Relaxed crystal structures

LiLaSe2 (R-3m), relaxed in HSEsol:
{"group": "R-3m", "cell": {"a": 4.255, "c": 19.187}, "sites": [["Li", "3a", 0, 0, 0], ["La", "3b", 0, 0, 0.5], ["Se", "6c", 0, 0, 0.254]]}

LiAlSe2 (I-42d), relaxed in HSEsol:
{"group": "I-42d", "cell": {"a": 5.829, "c": 10.68}, "sites": [["Li", "4a", 0, 0, 0], ["Al", "4b", 0, 0, 0.5], ["Se", "8d", 0.2716, 0.25, 0.125]]}

Li4BeSe3 (I41/a), relaxed in HSEsol:
{"group": "I4_1/a", "origin": 1, "cell": {"a": 7.175, "c": 10.607}, "sites": [["Se", "4a", 0, 0, 0], ["Be", "4b", 0, 0, 0.5], ["Se", "8d", 0, 0.25, 0.625], ["Li", "16f", 0.1539, 0.185, 0.186]]}

Li8SiSe6 (I-4), relaxed in HSEsol:
{"group": "I-4", "cell": {"a": 7.2, "c": 10.884}, "sites": [["Se", "2a", 0, 0, 0], ["Se", "2c", 0, 0.5, 0.25], ["Si", "2b", 0, 0, 0.5], ["Se", "8g", -0.018, 0.2597, 0.6146], ["Li", "8g", 0.1767, 0.1819, 0.187], ["Li", "8g", 0.8677, 0.3174, 0.0632]]}

Li2Mg4BeSe6 (I-4), relaxed in HSEsol:
{"group": "I-4", "cell": {"a": 7.645, "c": 9.802}, "sites": [["Se", "2a", 0, 0, 0], ["Se", "2c", 0, 0.5, 0.25], ["Be", "2b", 0, 0, 0.5], ["Se", "8g", 0.0714, 0.2167, 0.6375], ["Mg", "8g", 0.12, 0.1784, 0.2067], ["Li", "4f", 0, 0.5, -0.0266]]}

Li2Cd4BeSe6 (I-4), relaxed in HSEsol:
{"group": "I-4", "cell": {"a": 7.533, "c": 10.598}, "sites": [["Se", "2a", 0, 0, 0], ["Se", "2c", 0, 0.5, 0.25], ["Be", "2b", 0, 0, 0.5], ["Se", "8g", -0.006, 0.2357, 0.6173], ["Cd", "8g", 0.1808, 0.1881, 0.1776], ["Li", "4f", 0, 0.5, 0.0111]]}

LiAlGeSe4 (I-4), relaxed in HSEsol:
{"group": "I-4", "cell": {"a": 5.919, "c": 9.87}, "sites": [["Li", "2a", 0, 0, 0], ["Al", "2b", 0, 0, 0.5], ["Ge", "2d", 0, 0.5, 0.75], ["Se", "8g", 0.268, 0.2546, 0.1318]]}

LiAlSnSe4 (I-4), relaxed in HSEsol:
{"group": "I-4", "cell": {"a": 5.854, "c": 10.563}, "sites": [["Li", "2a", 0, 0, 0], ["Sn", "2b", 0, 0, 0.5], ["Al", "2d", 0, 0.5, 0.75], ["Se", "8g", 0.2509, 0.2539, 0.1396]]}

LiGaSiSe4 (I-4), relaxed in HSEsol:
{"group": "I-4", "cell": {"a": 5.891, "c": 9.712}, "sites": [["Li", "2a", 0, 0, 0], ["Ga", "2b", 0, 0, 0.5], ["Si", "2d", 0, 0.5, 0.75], ["Se", "8g", 0.2728, 0.2477, 0.1367]]}

LiGaGeSe4 (I-4), relaxed in HSEsol:
{"group": "I-4", "cell": {"a": 5.883, "c": 9.954}, "sites": [["Li", "2a", 0, 0, 0], ["Ga", "2b", 0, 0, 0.5], ["Ge", "2d", 0, 0.5, 0.75], ["Se", "8g", 0.2649, 0.2562, 0.134]]}

LiInSnSe4 (I212121), relaxed in HSEsol:
{"group": "I2_12_12_1", "cell": {"a": 8.185, "b": 9.778, "c": 8.988}, "sites": [["Li", "4a", 0.2938, 0, 0.25], ["In", "4b", 0.25, 0.4244, 0], ["Sn", "4c", 0, 0.25, 0.3493], ["Se", "8d", 1.04, 0.9749, 1.0145], ["Se", "8d", 0.2789, 0.2695, 0.2341]]}

LiAlSiSe4 (I-4), relaxed in HSEsol:
{"group": "I-4", "cell": {"a": 5.909, "c": 9.676}, "sites": [["Li", "2a", 0, 0, 0], ["Al", "2b", 0, 0, 0.5], ["Si", "2d", 0, 0.5, 0.75], ["Se", "8g", 0.2753, 0.2467, 0.1346]]}

LiAlTiSe4 (I-4), relaxed in HSEsol:
{"group": "I-4", "cell": {"a": 5.802, "c": 10.441}, "sites": [["Li", "2a", 0, 0, 0], ["Al", "2b", 0, 0, 0.5], ["Ti", "2d", 0, 0.5, 0.75], ["Se", "8g", 0.2661, 0.26, 0.1322]]}

LiZnAsSe4 (I-4), relaxed in HSEsol:
{"group": "I-4", "cell": {"a": 6.04, "c": 9.632}, "sites": [["Li", "2a", 0, 0, 0], ["Zn", "2b", 0, 0, 0.5], ["As", "2d", 0, 0.5, 0.75], ["Se", "8g", 0.2712, 0.2423, 0.1317]]}

LiGaSiSe4 (Pc), relaxed in HSEsol:
{"group": "Pn", "cell": {"a": 6.288, "b": 6.469, "c": 8.226, "beta": 89.9}, "sites": [["Ga", "2a", 0, 0.8149, 0.125], ["Si", "2a", 0.4986, 0.6792, 0.8734], ["Li", "2a", -0.0069, 0.8236, 0.6175], ["Se", "2a", 0.384, 0.7994, 0.1163], ["Se", "2a", 0.86, 0.6691, 0.8802], ["Se", "2a", 0.3972, 0.8268, 0.6354], ["Se", "2a", 0.86, 0.645, 0.3604]]}

LiGaSiSe4 (I222), relaxed in HSEsol:
{"group": "I222", "cell": {"a": 8.942, "b": 6.436, "c": 5.963}, "sites": [["Ga", "2a", 0, 0, 0], ["Si", "2c", 0, 0, 0.5], ["Li", "2d", 0, 0.5, 0], ["Se", "8k", 0.1397, 0.2012, 0.265]]}
